Relaxed structures from a DFT study of these cases:
- trimethylaluminium adsorbed on Cu2O(100) with 5.6 bridging OH per nm² (a model of copper's native oxide)
- the reaction O-H* + AlMe3 → O-AlMe2* + CH4 (AlMe3 = trimethylaluminium) on Cu2O(100) with 5.6 bridging OH per nm² (a model of copper's native oxide)
- the reaction AlMe3 → AlMe2* + Me* (AlMe3 = trimethylaluminium) on Cu2O(100) with 5.6 bridging OH per nm² (a model of copper's native oxide)
- the reaction AlMe3 → C3H8Al* + H* (by C-H scission; AlMe3 = trimethylaluminium) on Cu2O(100) with 5.6 bridging OH per nm² (a model of copper's native oxide)

They can include metastable forms and reference structures, such as a clean host or a free molecule. Learned potentials proposed many of the starting structures, and made any amorphous part.

A slab (AlC2Cu64H21O40), relaxed in r2SCAN+rVV10 with the first 56 atoms held:
128
Lattice="11.9648 0 0 0 11.9648 0 0 0 30" pbc="T T F"
H 2.984 0.804 6.008
H 8.967 0.816 6.012
H 5.975 3.802 6.002
H 11.955 3.81 6.005
H 2.991 6.791 6.003
H 8.97 6.787 6
H -0.001 9.783 6.015
H 5.982 9.79 6.003
O 5.976 2.989 6.521
O 11.957 2.994 6.521
O 2.989 5.976 6.522
O 8.971 5.975 6.521
O 5.98 8.975 6.521
O 11.962 8.967 6.53
O 2.984 11.954 6.526
O 8.966 11.963 6.525
Cu 1.565 0.014 7.71
Cu 4.402 0.014 7.711
Cu 7.549 0.019 7.712
Cu 10.384 0.017 7.71
Cu 1.411 3.013 7.706
Cu 4.558 3.011 7.706
Cu 7.394 3.013 7.707
Cu 10.54 3.014 7.707
Cu 1.57 6.001 7.706
Cu 4.406 5.999 7.708
Cu 7.552 5.999 7.706
Cu 10.388 6.001 7.708
Cu 1.416 8.988 7.714
Cu 4.563 8.997 7.706
Cu 7.397 8.995 7.708
Cu 10.542 8.988 7.713
O 5.975 0.001 8.656
O 2.984 2.988 8.651
O 8.967 2.99 8.653
O 5.98 5.982 8.652
O 11.962 5.983 8.652
O 2.992 8.972 8.655
O 8.968 8.971 8.656
O 11.957 11.963 8.655
Cu 2.983 1.487 9.714
Cu 5.978 1.505 9.71
Cu 8.969 1.488 9.714
Cu 11.958 1.503 9.708
Cu 2.985 4.491 9.708
Cu 5.98 4.481 9.716
Cu 8.97 4.493 9.71
Cu 11.96 4.482 9.714
Cu 2.989 7.469 9.715
Cu 5.978 7.486 9.708
Cu 8.969 7.469 9.718
Cu 11.961 7.485 9.71
Cu 2.986 10.476 9.71
Cu 5.977 10.464 9.718
Cu 8.969 10.476 9.71
Cu 11.958 10.46 9.715
O 5.988 2.99 10.79
O 11.95 2.991 10.789
O 2.986 5.977 10.786
O 8.98 5.978 10.795
O 5.988 8.97 10.789
O 11.95 8.969 10.793
O 2.986 11.962 10.792
O 8.968 11.962 10.791
Cu 4.489 5.976 11.845
Cu 1.481 2.962 11.855
Cu 4.493 2.961 11.858
Cu 7.475 2.989 11.87
Cu 10.466 2.986 11.871
Cu 1.495 5.975 11.861
Cu 7.486 5.976 11.867
Cu 10.466 5.976 11.879
Cu 1.483 8.99 11.857
Cu 4.495 8.991 11.859
Cu 7.474 8.964 11.871
Cu 10.465 8.966 11.874
Cu 1.497 11.959 11.87
Cu 4.481 11.959 11.865
Cu 7.482 11.959 11.872
Cu 10.459 11.96 11.866
O 2.986 2.929 12.908
O 8.972 2.986 12.938
O 0.006 5.976 12.942
O 5.98 5.977 12.92
O 2.988 9.019 12.909
O 8.97 8.963 12.94
O 5.981 11.958 12.931
O 11.959 11.96 12.929
Cu 3.039 4.527 13.807
Cu 3.037 7.423 13.811
Cu 2.993 1.385 13.897
Cu 8.98 1.411 13.881
Cu 5.986 1.565 13.879
Cu 11.95 1.569 13.875
Cu 0.003 4.414 13.905
Cu 5.971 4.405 13.871
Cu 8.972 4.56 13.882
Cu 8.971 7.389 13.884
Cu 0.004 7.538 13.904
Cu 5.972 7.549 13.871
Cu 5.986 10.387 13.881
Cu 11.949 10.386 13.874
Cu 8.98 10.54 13.882
Cu 2.995 10.564 13.898
O 3.056 5.974 14.925
O 5.941 2.986 15.059
O 11.901 2.981 15.067
O 8.935 5.974 15.073
O 5.941 8.967 15.061
O 11.901 8.972 15.064
O 2.949 11.957 15.112
O 8.951 11.958 15.067
H 0.722 2.962 15.627
H 6.747 2.992 15.589
H 9.747 5.974 15.595
H 0.722 8.991 15.625
H 6.747 8.961 15.591
H 3.757 11.96 15.639
H 9.763 11.958 15.589
Al 2.373 5.962 16.492
H 2.528 3.412 16.782
H 2.505 8.508 16.81
C 2.091 4.236 17.356
C 2.057 7.677 17.366
H 1.028 4.022 17.515
H 0.989 7.883 17.494
H 2.553 4.212 18.348
H 2.49 7.694 18.371

A slab (AlC2Cu64H21O40), relaxed in r2SCAN+rVV10 with the first 56 atoms held:
128
Lattice="11.9648 0 0 0 11.9648 0 0 0 30" pbc="T T F"
H 2.984 0.804 6.008
H 8.967 0.816 6.012
H 5.975 3.802 6.002
H 11.955 3.81 6.005
H 2.991 6.791 6.003
H 8.97 6.787 6
H -0.001 9.783 6.015
H 5.982 9.79 6.003
O 5.976 2.989 6.521
O 11.957 2.994 6.521
O 2.989 5.976 6.522
O 8.971 5.975 6.521
O 5.98 8.975 6.521
O 11.962 8.967 6.53
O 2.984 11.954 6.526
O 8.966 11.963 6.525
Cu 1.565 0.014 7.71
Cu 4.402 0.014 7.711
Cu 7.549 0.019 7.712
Cu 10.384 0.017 7.71
Cu 1.411 3.013 7.706
Cu 4.558 3.011 7.706
Cu 7.394 3.013 7.707
Cu 10.54 3.014 7.707
Cu 1.57 6.001 7.706
Cu 4.406 5.999 7.708
Cu 7.552 5.999 7.706
Cu 10.388 6.001 7.708
Cu 1.416 8.988 7.714
Cu 4.563 8.997 7.706
Cu 7.397 8.995 7.708
Cu 10.542 8.988 7.713
O 5.975 0.001 8.656
O 2.984 2.988 8.651
O 8.967 2.99 8.653
O 5.98 5.982 8.652
O 11.962 5.983 8.652
O 2.992 8.972 8.655
O 8.968 8.971 8.656
O 11.957 11.963 8.655
Cu 2.983 1.487 9.714
Cu 5.978 1.505 9.71
Cu 8.969 1.488 9.714
Cu 11.958 1.503 9.708
Cu 2.985 4.491 9.708
Cu 5.98 4.481 9.716
Cu 8.97 4.493 9.71
Cu 11.96 4.482 9.714
Cu 2.989 7.469 9.715
Cu 5.978 7.486 9.708
Cu 8.969 7.469 9.718
Cu 11.961 7.485 9.71
Cu 2.986 10.476 9.71
Cu 5.977 10.464 9.718
Cu 8.969 10.476 9.71
Cu 11.958 10.46 9.715
O 6.014 2.993 10.79
O 11.821 2.991 10.772
O 2.964 5.972 10.783
O 9.102 5.976 10.776
O 0.077 8.969 10.799
O 5.901 8.979 10.795
O 3.055 11.955 10.797
O 8.893 11.963 10.8
Cu 1.382 2.932 11.774
Cu 4.478 2.965 11.799
Cu 4.524 6.006 11.761
Cu 7.582 6.036 11.782
Cu 7.434 9.012 11.814
Cu 10.514 8.99 11.824
Cu 1.522 11.916 11.814
Cu 10.42 11.943 11.83
Cu 4.526 0.05 11.916
Cu 7.438 0.086 11.939
Cu 7.438 3.003 11.949
Cu 10.38 2.976 11.91
Cu 1.517 5.948 11.918
Cu 10.549 5.976 11.907
Cu 1.529 8.87 11.943
Cu 4.44 8.902 11.926
O 2.912 2.847 12.759
O 6.062 6.087 12.775
O 8.973 9.016 12.825
O 11.961 11.924 12.839
O 8.924 2.971 13.032
O 0.044 5.968 13.019
O 5.971 0.237 13.061
O 2.993 8.742 13.068
Cu 5.967 4.447 13.637
Cu 3.088 4.454 13.646
Cu 2.927 1.32 13.786
Cu 0.013 1.503 13.836
Cu 8.956 7.463 13.809
Cu 6.044 7.625 13.796
Cu 11.949 10.38 13.833
Cu 8.966 10.547 13.839
Cu 9.01 1.385 13.944
Cu 5.709 1.856 13.946
Cu 0.053 4.368 13.911
Cu 8.905 4.582 13.903
Cu 11.905 7.565 13.915
Cu 2.997 10.38 13.896
Cu 6.003 10.558 13.89
Cu 3.338 7.15 13.963
O 3.624 5.634 14.942
O 11.959 2.907 15.032
O 8.853 6.057 15.007
O 5.987 9.058 14.967
O 2.882 11.874 14.979
O 11.85 9.006 15.069
O 8.949 11.91 15.091
O 5.615 3.336 15.2
H 0.771 2.886 15.609
H 9.616 6.059 15.597
H 0.677 9.008 15.621
H 6.748 9.044 15.56
H 3.625 11.911 15.593
H 9.751 11.873 15.627
H 6.428 3.324 15.727
H 2.765 2.556 16.152
Al 4.359 4.585 16.159
H 6.516 5.908 16.658
C 3.03 3.324 16.894
H 2.107 3.84 17.182
C 5.695 5.505 17.264
H 3.379 2.782 17.779
H 5.244 6.359 17.783
H 6.144 4.873 18.038

A slab (AlC3Cu64H25O40), relaxed in r2SCAN+rVV10 with the first 56 atoms held:
133
Lattice="11.9648 0 0 0 11.9648 0 0 0 30" pbc="T T F"
H 2.984 0.804 6.008
H 8.967 0.816 6.012
H 5.975 3.802 6.002
H 11.955 3.81 6.005
H 2.991 6.791 6.003
H 8.97 6.787 6
H -0.001 9.783 6.015
H 5.982 9.79 6.003
O 5.976 2.989 6.521
O 11.957 2.994 6.521
O 2.989 5.976 6.522
O 8.971 5.975 6.521
O 5.98 8.975 6.521
O 11.962 8.967 6.53
O 2.984 11.954 6.526
O 8.966 11.963 6.525
Cu 1.565 0.014 7.71
Cu 4.402 0.014 7.711
Cu 7.549 0.019 7.712
Cu 10.384 0.017 7.71
Cu 1.411 3.013 7.706
Cu 4.558 3.011 7.706
Cu 7.394 3.013 7.707
Cu 10.54 3.014 7.707
Cu 1.57 6.001 7.706
Cu 4.406 5.999 7.708
Cu 7.552 5.999 7.706
Cu 10.388 6.001 7.708
Cu 1.416 8.988 7.714
Cu 4.563 8.997 7.706
Cu 7.397 8.995 7.708
Cu 10.542 8.988 7.713
O 5.975 0.001 8.656
O 2.984 2.988 8.651
O 8.967 2.99 8.653
O 5.98 5.982 8.652
O 11.962 5.983 8.652
O 2.992 8.972 8.655
O 8.968 8.971 8.656
O 11.957 11.963 8.655
Cu 2.983 1.487 9.714
Cu 5.978 1.505 9.71
Cu 8.969 1.488 9.714
Cu 11.958 1.503 9.708
Cu 2.985 4.491 9.708
Cu 5.98 4.481 9.716
Cu 8.97 4.493 9.71
Cu 11.96 4.482 9.714
Cu 2.989 7.469 9.715
Cu 5.978 7.486 9.708
Cu 8.969 7.469 9.718
Cu 11.961 7.485 9.71
Cu 2.986 10.476 9.71
Cu 5.977 10.464 9.717
Cu 8.969 10.476 9.71
Cu 11.958 10.46 9.715
O 6.024 2.989 10.797
O 11.932 2.983 10.789
O 2.991 5.979 10.774
O 8.974 5.981 10.791
O 6.023 8.974 10.798
O 11.835 8.966 10.79
O 2.982 11.963 10.792
O 8.966 11.963 10.789
Cu 1.488 2.928 11.841
Cu 1.478 5.923 11.803
Cu 10.513 5.91 11.804
Cu 4.478 5.996 11.839
Cu 7.415 5.999 11.774
Cu 4.468 9.014 11.785
Cu 1.456 11.901 11.824
Cu 10.478 11.887 11.837
Cu 4.472 0.011 11.874
Cu 7.48 0.001 11.869
Cu 4.522 2.952 11.861
Cu 10.443 3.037 11.892
Cu 7.504 3.061 11.905
Cu 1.356 9.013 11.873
Cu 7.467 8.887 11.952
Cu 10.378 8.884 11.951
O 2.938 9.081 12.812
O 5.981 0.01 12.93
O 3.01 2.91 12.903
O 0.026 5.871 12.886
O 5.959 6.053 12.914
O 11.956 11.725 12.902
O 8.977 3.166 13.013
O 8.9 8.828 13.092
Cu 0.255 7.685 13.646
Cu 11.922 1.41 13.736
Cu 9.046 1.528 13.843
Cu 0.061 4.257 13.761
Cu 2.93 4.521 13.79
Cu 5.948 4.457 13.839
Cu 8.827 4.846 13.783
Cu 2.852 7.508 13.755
Cu 5.666 7.619 13.827
Cu 8.979 10.492 13.85
Cu 2.785 1.358 13.87
Cu 5.996 1.592 13.86
Cu 11.576 10.003 13.87
Cu 5.787 10.421 13.876
Cu 2.814 10.589 13.851
H 7.833 6.839 14.406
Cu 10.046 7.914 14.401
O 8.681 6.454 14.677
O 9.097 0.029 14.911
O 11.883 2.835 14.932
O 2.786 6.028 14.866
O 5.917 3.029 15.018
O 5.501 9.011 15.035
O 2.522 11.938 15.101
H 10.974 5.917 15.3
H 9.97 11.944 15.343
H 0.68 2.798 15.522
H 3.493 6.069 15.52
C 11.337 6.921 15.545
H 6.714 3.048 15.562
H 0.466 6.878 15.618
H 0.693 11.458 15.605
H 6.197 8.97 15.702
O 11.761 11.085 15.69
H 3.215 11.926 15.772
H 10.959 7.164 16.544
H 2.039 8.75 16.47
Al 11.557 9.535 16.52
H 8.972 9.51 16.633
C 1.294 8.913 17.258
C 9.789 9.455 17.36
H 1.224 7.988 17.834
H 1.706 9.68 17.924
H 9.634 8.554 17.959
H 9.666 10.318 18.023

A slab (Cu64H16O40), relaxed in r2SCAN+rVV10 with the first 56 atoms held:
120
Lattice="11.9648 0 0 0 11.9648 0 0 0 30" pbc="T T F"
H 2.984 0.804 6.008
H 8.967 0.816 6.012
H 5.975 3.802 6.002
H 11.955 3.81 6.005
H 2.991 6.791 6.003
H 8.97 6.787 6
H -0.001 9.783 6.015
H 5.982 9.79 6.003
O 5.976 2.989 6.521
O 11.957 2.994 6.521
O 2.989 5.976 6.522
O 8.971 5.975 6.521
O 5.98 8.975 6.521
O 11.962 8.967 6.53
O 2.984 11.954 6.526
O 8.966 11.963 6.525
Cu 1.565 0.014 7.71
Cu 4.402 0.014 7.711
Cu 7.549 0.019 7.712
Cu 10.384 0.017 7.71
Cu 1.411 3.013 7.706
Cu 4.558 3.011 7.706
Cu 7.394 3.013 7.707
Cu 10.54 3.014 7.707
Cu 1.57 6.001 7.706
Cu 4.406 5.999 7.708
Cu 7.552 5.999 7.706
Cu 10.388 6.001 7.708
Cu 1.416 8.988 7.714
Cu 4.563 8.997 7.706
Cu 7.397 8.995 7.708
Cu 10.542 8.988 7.713
O 5.975 0.001 8.656
O 2.984 2.988 8.651
O 8.967 2.99 8.653
O 5.98 5.982 8.652
O 11.962 5.983 8.652
O 2.992 8.972 8.655
O 8.968 8.971 8.656
O 11.957 11.963 8.655
Cu 2.983 1.487 9.714
Cu 5.978 1.505 9.71
Cu 8.969 1.488 9.714
Cu 11.958 1.503 9.708
Cu 2.985 4.491 9.708
Cu 5.98 4.481 9.716
Cu 8.97 4.493 9.71
Cu 11.96 4.482 9.714
Cu 2.989 7.469 9.715
Cu 5.978 7.486 9.708
Cu 8.969 7.469 9.718
Cu 11.961 7.485 9.71
Cu 2.986 10.476 9.71
Cu 5.977 10.464 9.718
Cu 8.969 10.476 9.71
Cu 11.958 10.46 9.715
O 0.001 2.99 10.789
O 5.983 2.99 10.791
O 2.986 5.977 10.789
O 8.958 5.978 10.794
O 5.982 8.97 10.789
O 11.961 8.97 10.793
O 2.983 11.962 10.791
O 8.972 11.962 10.789
Cu 1.498 2.98 11.858
Cu 4.495 2.987 11.868
Cu 7.475 2.99 11.866
Cu 10.479 2.987 11.868
Cu 1.49 5.977 11.859
Cu 4.473 5.977 11.87
Cu 7.467 5.976 11.873
Cu 10.451 5.978 11.868
Cu 1.493 8.974 11.86
Cu 4.495 8.969 11.868
Cu 7.473 8.966 11.866
Cu 10.472 8.968 11.87
Cu 1.497 11.961 11.872
Cu 4.478 11.961 11.86
Cu 7.483 11.961 11.864
Cu 10.462 11.96 11.863
O 2.995 2.977 12.927
O 8.979 2.988 12.927
O 5.967 5.978 12.937
O 11.955 5.978 12.926
O 2.992 8.979 12.925
O 8.974 8.968 12.931
O 5.98 11.961 12.919
O 11.959 11.961 12.93
Cu 3.004 1.406 13.876
Cu 8.982 1.416 13.874
Cu 0.008 1.574 13.868
Cu 6 1.563 13.873
Cu 0.028 4.407 13.878
Cu 5.983 4.405 13.882
Cu 2.977 4.553 13.868
Cu 8.976 4.56 13.875
Cu 2.98 7.407 13.873
Cu 8.977 7.396 13.876
Cu 0.016 7.55 13.878
Cu 5.98 7.552 13.881
Cu 5.992 10.394 13.872
Cu 11.962 10.383 13.869
Cu 3.004 10.546 13.879
Cu 8.988 10.542 13.875
O 3.01 5.979 15.043
O 0.009 2.987 15.064
O 5.951 2.978 15.055
O 8.942 5.978 15.061
O 5.944 8.979 15.054
O 11.953 8.969 15.065
O 2.964 11.96 15.07
O 8.952 11.962 15.059
H 9.758 -0.001 15.59
H 0.835 2.957 15.562
H 6.746 2.986 15.601
H 2.212 5.976 15.584
H 9.747 5.978 15.593
H 0.811 8.999 15.569
H 6.74 8.976 15.601
H 3.771 11.961 15.599

A slab (AlC3Cu64H25O40), relaxed in r2SCAN+rVV10 with the first 56 atoms held:
133
Lattice="11.9648 0 0 0 11.9648 0 0 0 30" pbc="T T F"
H 2.984 0.804 6.008
H 8.967 0.816 6.012
H 5.975 3.802 6.002
H 11.955 3.81 6.005
H 2.991 6.791 6.003
H 8.97 6.787 6
H -0.001 9.783 6.015
H 5.982 9.79 6.003
O 5.976 2.989 6.521
O 11.957 2.994 6.521
O 2.989 5.976 6.522
O 8.971 5.975 6.521
O 5.98 8.975 6.521
O 11.962 8.967 6.53
O 2.984 11.954 6.526
O 8.966 11.963 6.525
Cu 1.565 0.014 7.71
Cu 4.402 0.014 7.711
Cu 7.549 0.019 7.712
Cu 10.384 0.017 7.71
Cu 1.411 3.013 7.706
Cu 4.558 3.011 7.706
Cu 7.394 3.013 7.707
Cu 10.54 3.014 7.707
Cu 1.57 6.001 7.706
Cu 4.406 5.999 7.708
Cu 7.552 5.999 7.706
Cu 10.388 6.001 7.708
Cu 1.416 8.988 7.714
Cu 4.563 8.997 7.706
Cu 7.397 8.995 7.708
Cu 10.542 8.988 7.713
O 5.975 0.001 8.656
O 2.984 2.988 8.651
O 8.967 2.99 8.653
O 5.98 5.982 8.652
O 11.962 5.983 8.652
O 2.992 8.972 8.655
O 8.968 8.971 8.656
O 11.957 11.963 8.655
Cu 2.983 1.487 9.714
Cu 5.978 1.505 9.71
Cu 8.969 1.488 9.714
Cu 11.958 1.503 9.708
Cu 2.985 4.491 9.708
Cu 5.98 4.481 9.716
Cu 8.97 4.493 9.71
Cu 11.96 4.482 9.714
Cu 2.989 7.469 9.715
Cu 5.978 7.486 9.708
Cu 8.969 7.469 9.718
Cu 11.961 7.485 9.71
Cu 2.986 10.476 9.71
Cu 5.977 10.464 9.718
Cu 8.969 10.476 9.71
Cu 11.958 10.46 9.715
O 3.044 0.005 10.8
O 0.027 2.99 10.793
O 5.976 2.984 10.791
O 2.979 5.979 10.794
O 9.02 5.977 10.789
O 5.968 8.967 10.785
O 11.885 8.969 10.767
O 8.874 11.962 10.802
Cu 4.34 9.033 11.677
Cu 1.515 0.031 11.831
Cu 10.392 0.01 11.843
Cu 7.487 2.921 11.845
Cu 4.52 5.931 11.796
Cu 7.506 5.932 11.827
Cu 1.459 5.975 11.825
Cu 10.491 2.934 11.856
Cu 1.516 3.018 11.886
Cu 4.49 2.999 11.884
Cu 10.499 5.971 11.881
Cu 1.378 8.956 11.86
Cu 7.467 8.975 11.868
Cu 10.421 9.011 11.855
Cu 4.526 11.838 11.913
Cu 7.404 11.843 11.93
O 11.938 0.014 12.844
O 8.99 2.872 12.913
O 6.004 5.904 12.867
O 2.882 9.068 12.852
O 3.004 3.083 12.976
O 0.02 6.012 12.971
O 8.966 9.032 12.952
O 5.96 11.632 13.068
Cu 6.325 7.596 13.68
Cu 5.968 1.372 13.795
Cu 0.009 1.558 13.831
Cu 6.06 4.325 13.783
Cu 8.971 4.469 13.823
Cu 3.029 4.723 13.822
Cu 8.947 7.424 13.843
Cu 11.905 10.445 13.849
Cu 2.896 10.665 13.807
Cu 8.768 1.332 13.897
Cu 3.101 1.492 13.889
Cu 11.962 4.405 13.87
Cu 11.809 7.603 13.87
Cu 6.017 9.941 13.991
Cu 8.766 10.547 13.966
Cu 4.097 8.454 14.111
H 2.101 6.7 14.694
O 6.167 2.861 14.888
O 8.892 5.939 14.942
O 2.951 6.268 14.869
O 3.117 0.059 15.047
O 11.937 2.963 15.029
O 11.741 9.036 15.033
O 8.548 11.944 15.179
C 5.505 8.356 15.407
H 4.008 11.934 15.427
H 5.511 2.886 15.594
H 0.78 2.95 15.557
H 9.632 5.941 15.561
H 6.288 7.634 15.714
H 0.503 9.013 15.671
H 9.287 11.957 15.8
H 6.838 11.905 15.904
H 5.612 9.227 16.068
Al 3.944 7.068 16.24
O 5.907 11.802 16.194
H 5.705 5.19 16.401
H 2.384 9.088 16.678
C 4.921 5.576 17.065
C 2.585 8.143 17.2
H 5.944 11.794 17.156
H 4.251 4.741 17.3
H 1.636 7.601 17.301
H 5.42 5.857 17.998
H 2.888 8.424 18.214
